Relaxed structures from a DFT study of these cases:
- H2 adsorbed on AlN(0001), with NH2 on three in four of the top Al atoms and NH3 on the rest, carrying the product of Mo(CO)6 → Mo(CO)5* + CO
- the reaction Mo(CO)5* + H2 → Mo(CO)5(H2) (which leaves the surface) on AlN(0001), with NH2 on three in four of the top Al atoms and NH3 on the rest, carrying the product of Mo(CO)6 → Mo(CO)5* + CO
- the reaction Mo(CO)5* + H2 → Mo(CO)4(H2)* + CO on AlN(0001), with NH2 on three in four of the top Al atoms and NH3 on the rest, carrying the product of Mo(CO)6 → Mo(CO)5* + CO

They can include metastable forms and reference structures, such as a clean host or a free molecule. Learned potentials proposed many of the starting structures, and made any amorphous part.

A slab (48 Al, 5 C, 38 H, 1 Mo, 60 N and 5 O atoms), relaxed in r2SCAN+rVV10 with the first 57 atoms held:
157
Lattice="10.7517 0 0 -5.3759 9.3113 0 0 0 32.5" pbc="T T F"
H 1.787 0.009 6
H -0.886 1.552 6
H 1.786 3.095 6
H 7.163 3.113 6
H 4.49 4.656 6
H 1.787 6.216 6
H 7.163 6.199 6
H -0.885 7.759 6
H 1.787 9.303 6
N 7.169 0.002 7.022
N 4.48 1.552 7.023
N 9.854 1.552 7.022
N 1.793 3.106 7.022
N 7.169 3.103 7.022
N -0.896 4.656 7.023
N 4.478 4.656 7.022
N -3.583 6.209 7.023
N 1.793 6.206 7.022
N -0.897 7.76 7.023
N 4.48 7.759 7.023
N -3.583 9.31 7.023
Al 3.621 0.063 7.587
Al 0.896 1.552 7.617
Al 6.199 1.552 7.587
Al 3.62 3.04 7.587
Al -1.755 3.167 7.587
Al 0.823 4.656 7.587
Al 6.272 4.656 7.617
Al -1.755 6.144 7.587
Al 3.62 6.271 7.587
Al 0.896 7.76 7.617
Al 6.199 7.759 7.587
Al 3.621 9.248 7.587
N 3.584 0 9.482
N 8.96 0 9.482
N 0.896 1.552 9.482
N 6.272 1.552 9.482
N -1.792 3.104 9.482
N 3.584 3.104 9.482
N 0.896 4.656 9.482
N 6.272 4.656 9.482
N -1.792 6.208 9.482
N 3.584 6.208 9.482
N -4.48 7.759 9.482
N 0.896 7.759 9.482
Al 1.792 0 10.07
Al 7.168 0 10.07
Al -0.896 1.552 10.07
Al 4.48 1.552 10.07
Al 1.792 3.104 10.07
Al 7.168 3.104 10.07
Al -0.896 4.656 10.07
Al 4.48 4.656 10.07
Al -3.584 6.208 10.07
Al 1.792 6.208 10.07
Al -0.896 7.759 10.07
Al 4.48 7.759 10.07
N 1.791 0.005 11.947
N 4.484 4.652 11.949
N 1.794 6.213 11.949
N 7.16 6.206 11.949
N -0.89 7.76 11.948
N 1.788 9.31 11.95
N -0.891 1.548 11.953
N 4.48 1.553 11.96
N 1.787 3.102 11.95
N 7.168 3.109 11.95
N -0.896 4.654 11.953
N 4.48 7.758 11.96
Al -1.798 6.211 12.549
Al 8.953 0.001 12.565
Al 0.898 1.55 12.581
Al 6.28 1.556 12.567
Al 3.577 3.109 12.564
Al 8.959 3.098 12.564
Al 0.901 4.662 12.561
Al 6.27 4.653 12.583
Al 3.585 6.198 12.567
Al -4.474 7.766 12.564
Al 0.9 7.76 12.582
Al -1.795 9.306 12.557
N -1.784 3.096 14.447
N 3.565 3.102 14.447
N 0.898 4.674 14.44
N -1.803 6.21 14.419
N 3.595 6.191 14.45
N -1.795 9.304 14.44
N 3.57 9.304 14.446
N 0.903 1.546 14.462
N 6.276 1.562 14.45
N 6.27 4.653 14.461
N -4.469 7.779 14.45
N 0.9 7.758 14.46
Al 4.476 1.551 14.964
Al -0.899 4.664 14.973
Al 4.481 7.756 14.975
Al 1.811 0.013 15.086
Al 7.155 0.003 15.095
Al 9.856 1.537 15.067
Al 1.767 3.116 15.071
Al 7.18 3.111 15.097
Al 4.486 4.633 15.089
Al 1.804 6.218 15.085
Al 7.165 6.207 15.058
Al -0.894 7.746 15.053
N 7.009 0.046 16.936
N 9.895 1.36 16.902
N 4.468 1.476 16.894
N 1.56 3.111 16.899
N 7.301 3.198 16.936
N 4.524 4.433 16.925
N -0.937 4.745 16.901
N 7.052 6.236 16.912
N 1.925 6.327 16.928
N -0.875 7.627 16.899
N 4.491 7.688 16.912
N -3.626 9.292 17.022
H 0.815 0.411 17.125
H 5.27 0.889 17.177
H -1.831 4.353 17.223
H -0.87 5.75 17.173
H 5.306 7.121 17.211
H 3.599 7.265 17.212
H -3.803 8.296 17.176
H 3.609 1.06 17.261
H 4.586 2.43 17.254
H -0.154 4.197 17.267
H 7 5.277 17.25
H -0.074 8.133 17.268
H 4.57 8.631 17.298
H 9.063 1.054 17.383
H -0.399 2.084 17.44
H 1.737 2.271 17.432
H 7.969 2.637 17.443
H 3.689 4.133 17.407
H 2.521 5.671 17.414
H -2.894 6.608 17.401
H -1.668 8.039 17.378
H 7.187 0.893 17.455
H 6.465 3.322 17.49
H 1.821 3.898 17.473
H 5.033 5.049 17.544
H 1.103 6.489 17.494
H 1.91 8.554 17.485
Mo 2.019 0.164 19.52
C 2.718 2.067 19.599
C 0.112 0.865 19.742
C -1.422 8.836 19.669
O 3.12 3.133 19.76
C -4.071 7.561 19.763
O -0.343 8.529 19.911
O 9.825 1.261 20.028
O 6.272 6.532 20.057
C 2.085 0.221 21.477
O 2.122 0.256 22.627
H 4.507 5.091 24.906
H 5.139 4.709 24.978

A slab (48 Al, 5 C, 38 H, 1 Mo, 60 N and 5 O atoms), relaxed in r2SCAN+rVV10 with the first 57 atoms held:
157
Lattice="10.7517 0 0 -5.3759 9.3113 0 0 0 32.5" pbc="T T F"
H 1.787 0.009 6
H -0.886 1.552 6
H 1.786 3.095 6
H 7.163 3.113 6
H 4.49 4.656 6
H 1.787 6.216 6
H 7.163 6.199 6
H -0.885 7.759 6
H 1.787 9.303 6
N 7.169 0.002 7.022
N 4.48 1.552 7.023
N 9.854 1.552 7.022
N 1.793 3.106 7.022
N 7.169 3.103 7.022
N -0.896 4.656 7.023
N 4.478 4.656 7.022
N -3.583 6.209 7.023
N 1.793 6.206 7.022
N -0.897 7.76 7.023
N 4.48 7.759 7.023
N -3.583 9.31 7.023
Al 3.621 0.063 7.587
Al 0.896 1.552 7.617
Al 6.199 1.552 7.587
Al 3.62 3.04 7.587
Al -1.755 3.167 7.587
Al 0.823 4.656 7.587
Al 6.272 4.656 7.617
Al -1.755 6.144 7.587
Al 3.62 6.271 7.587
Al 0.896 7.76 7.617
Al 6.199 7.759 7.587
Al 3.621 9.248 7.587
N 3.584 0 9.482
N 8.96 0 9.482
N 0.896 1.552 9.482
N 6.272 1.552 9.482
N -1.792 3.104 9.482
N 3.584 3.104 9.482
N 0.896 4.656 9.482
N 6.272 4.656 9.482
N -1.792 6.208 9.482
N 3.584 6.208 9.482
N -4.48 7.759 9.482
N 0.896 7.759 9.482
Al 1.792 0 10.07
Al 7.168 0 10.07
Al -0.896 1.552 10.07
Al 4.48 1.552 10.07
Al 1.792 3.104 10.07
Al 7.168 3.104 10.07
Al -0.896 4.656 10.07
Al 4.48 4.656 10.07
Al -3.584 6.208 10.07
Al 1.792 6.208 10.07
Al -0.896 7.759 10.07
Al 4.48 7.759 10.07
N 1.791 0.005 11.947
N 7.168 3.109 11.95
N 4.484 4.652 11.95
N 1.794 6.213 11.949
N 7.16 6.206 11.949
N -0.89 7.76 11.948
N 1.788 9.31 11.949
N -0.891 1.548 11.953
N 4.48 1.553 11.96
N 1.787 3.102 11.95
N -0.896 4.655 11.953
N 4.481 7.758 11.96
Al -1.798 6.211 12.549
Al 8.953 0.001 12.564
Al 0.898 1.55 12.581
Al 6.28 1.556 12.567
Al 3.577 3.109 12.565
Al 8.959 3.098 12.564
Al 0.901 4.662 12.56
Al 6.27 4.654 12.584
Al 3.585 6.198 12.567
Al -4.473 7.765 12.565
Al 0.9 7.76 12.582
Al -1.795 9.306 12.557
N -1.784 3.096 14.445
N 3.565 3.102 14.448
N 0.899 4.674 14.44
N -1.804 6.21 14.42
N -1.795 9.304 14.44
N 3.57 9.304 14.445
N 0.903 1.546 14.462
N 6.276 1.563 14.45
N 6.27 4.654 14.462
N 3.595 6.191 14.45
N -4.468 7.779 14.451
N 0.9 7.758 14.46
Al 4.477 1.55 14.964
Al -0.899 4.663 14.97
Al 4.481 7.756 14.975
Al 1.81 0.014 15.087
Al 7.155 0.004 15.094
Al 9.856 1.537 15.065
Al 1.767 3.115 15.072
Al 7.18 3.111 15.098
Al 4.486 4.633 15.09
Al 1.804 6.217 15.086
Al 7.165 6.208 15.062
Al -0.894 7.746 15.054
N 7.009 0.044 16.935
N 9.895 1.361 16.899
N 4.469 1.474 16.894
N 1.561 3.114 16.899
N 7.299 3.199 16.937
N 4.522 4.432 16.925
N -0.938 4.744 16.895
N 7.052 6.238 16.917
N 1.924 6.326 16.929
N -0.875 7.626 16.9
N 4.492 7.69 16.911
N -3.627 9.297 17.023
H 0.812 0.413 17.123
H 5.272 0.887 17.176
H -1.833 4.355 17.22
H -0.872 5.747 17.17
H 5.308 7.125 17.21
H 3.602 7.268 17.214
H -3.799 8.301 17.178
H 3.61 1.058 17.262
H 4.587 2.428 17.254
H -0.159 4.196 17.268
H 6.994 5.278 17.253
H -0.075 8.133 17.269
H 4.57 8.635 17.294
H 9.061 1.06 17.382
H -0.399 2.088 17.432
H 1.746 2.28 17.441
H 7.965 2.64 17.449
H 3.684 4.128 17.401
H 2.524 5.674 17.415
H -2.894 6.604 17.411
H -1.669 8.036 17.379
H 7.19 0.889 17.457
H 6.46 3.324 17.488
H 1.811 3.91 17.466
H 5.023 5.05 17.548
H 1.101 6.486 17.494
H 1.91 8.549 17.48
Mo 2.01 0.189 19.519
C 2.764 2.07 19.598
C 0.139 0.982 19.735
C -1.45 8.809 19.676
O 3.188 3.127 19.76
C -4.176 7.622 19.757
H -2.017 5.26 19.921
H -1.399 5.669 19.856
O -0.376 8.49 19.925
O 9.878 1.444 20.018
O 6.096 6.622 20.043
C 2.074 0.244 21.476
O 2.11 0.276 22.626

A slab (48 Al, 5 C, 36 H, 1 Mo, 60 N and 5 O atoms), relaxed in r2SCAN+rVV10 with the first 57 atoms held:
155
Lattice="10.7517 0 0 -5.3759 9.3113 0 0 0 32.5" pbc="T T F"
H 1.787 0.009 6
H -0.886 1.552 6
H 1.786 3.095 6
H 7.163 3.113 6
H 4.49 4.656 6
H 1.787 6.216 6
H 7.163 6.199 6
H -0.885 7.759 6
H 1.787 9.303 6
N 7.169 0.002 7.022
N 4.48 1.552 7.023
N 9.854 1.552 7.022
N 1.793 3.106 7.022
N 7.169 3.103 7.022
N -0.896 4.656 7.023
N 4.478 4.656 7.022
N -3.583 6.209 7.023
N 1.793 6.206 7.022
N -0.897 7.76 7.023
N 4.48 7.759 7.023
N -3.583 9.31 7.023
Al 3.621 0.063 7.587
Al 0.896 1.552 7.617
Al 6.199 1.552 7.587
Al 3.62 3.04 7.587
Al -1.755 3.167 7.587
Al 0.823 4.656 7.587
Al 6.272 4.656 7.617
Al -1.755 6.144 7.587
Al 3.62 6.271 7.587
Al 0.896 7.76 7.617
Al 6.199 7.759 7.587
Al 3.621 9.248 7.587
N 3.584 0 9.482
N 8.96 0 9.482
N 0.896 1.552 9.482
N 6.272 1.552 9.482
N -1.792 3.104 9.482
N 3.584 3.104 9.482
N 0.896 4.656 9.482
N 6.272 4.656 9.482
N -1.792 6.208 9.482
N 3.584 6.208 9.482
N -4.48 7.759 9.482
N 0.896 7.759 9.482
Al 1.792 0 10.07
Al 7.168 0 10.07
Al -0.896 1.552 10.07
Al 4.48 1.552 10.07
Al 1.792 3.104 10.07
Al 7.168 3.104 10.07
Al -0.896 4.656 10.07
Al 4.48 4.656 10.07
Al -3.584 6.208 10.07
Al 1.792 6.208 10.07
Al -0.896 7.759 10.07
Al 4.48 7.759 10.07
N 1.791 0.005 11.946
N 7.168 3.109 11.95
N 4.483 4.652 11.949
N 1.794 6.213 11.949
N 7.16 6.206 11.949
N -0.89 7.76 11.948
N 1.788 9.31 11.95
N -0.891 1.548 11.953
N 4.48 1.553 11.96
N 1.786 3.102 11.95
N -0.896 4.655 11.953
N 4.481 7.758 11.96
Al -1.798 6.211 12.549
Al 8.953 0.001 12.565
Al 0.898 1.55 12.581
Al 6.28 1.556 12.567
Al 3.577 3.109 12.564
Al 8.959 3.098 12.564
Al 0.901 4.662 12.56
Al 6.27 4.653 12.583
Al 3.585 6.198 12.567
Al -4.474 7.766 12.564
Al 0.9 7.76 12.582
Al -1.795 9.306 12.557
N 6.277 1.563 14.45
N -1.783 3.096 14.447
N 3.565 3.102 14.447
N 0.898 4.674 14.44
N -1.803 6.21 14.42
N -1.795 9.304 14.44
N 3.571 9.304 14.446
N 0.903 1.545 14.462
N 6.27 4.653 14.461
N 3.595 6.191 14.45
N -4.469 7.779 14.45
N 0.9 7.759 14.46
Al 4.477 1.551 14.963
Al -0.899 4.664 14.973
Al 4.481 7.756 14.976
Al 1.811 0.013 15.087
Al 7.155 0.004 15.095
Al 9.857 1.537 15.068
Al 1.766 3.115 15.07
Al 7.18 3.111 15.097
Al 4.485 4.632 15.089
Al 1.804 6.218 15.086
Al 7.164 6.207 15.058
Al -0.894 7.746 15.054
N 7.011 0.044 16.935
N 9.895 1.359 16.903
N 4.471 1.478 16.892
N 1.557 3.114 16.896
N 7.302 3.199 16.935
N 4.523 4.432 16.925
N -0.94 4.745 16.901
N 7.052 6.238 16.912
N 1.925 6.326 16.928
N -0.875 7.627 16.901
N 4.493 7.69 16.913
N -3.623 9.293 17.023
H 0.818 0.414 17.127
H 5.273 0.891 17.175
H -1.835 4.352 17.22
H -0.872 5.749 17.174
H 5.309 7.125 17.212
H 3.601 7.269 17.215
H -3.802 8.299 17.178
H 3.612 1.065 17.264
H 4.59 2.433 17.25
H -0.158 4.195 17.268
H 6.998 5.28 17.253
H -0.072 8.131 17.268
H 4.571 8.635 17.294
H 9.061 1.051 17.382
H -0.401 2.081 17.444
H 1.742 2.278 17.435
H 7.969 2.634 17.44
H 3.686 4.133 17.406
H 2.524 5.673 17.414
H -2.89 6.608 17.396
H -1.666 8.042 17.381
H 7.186 0.886 17.462
H 6.467 3.322 17.491
H 1.813 3.907 17.464
H 5.031 5.049 17.544
H 1.102 6.484 17.495
H 1.906 8.548 17.481
Mo 2.043 0.174 19.518
C 2.686 2.094 19.601
C -1.376 8.925 19.648
C 0.115 0.824 19.745
O 3.066 3.167 19.773
C -3.964 7.541 19.776
O -0.279 8.668 19.871
O 9.822 1.204 20.03
O 6.438 6.496 20.087
C 2.119 0.232 21.474
O 2.164 0.27 22.623

A molecule (5 C, 2 H, 1 Mo and 5 O atoms), relaxed in r2SCAN+rVV10:
13
pbc="F F F"
Mo -0.022 -0.069 -0.11
C -0.387 1.696 -1.085
O -0.584 2.698 -1.598
C -2.005 -0.204 0.385
O -3.105 -0.262 0.691
C 1.963 0.074 -0.593
O 3.076 0.172 -0.834
C 0.315 0.97 1.55
O 0.509 1.569 2.509
C 0.358 -1.785 0.942
O 0.576 -2.722 1.559
H -0.415 -0.726 -1.907
H -0.277 -1.41 -1.507
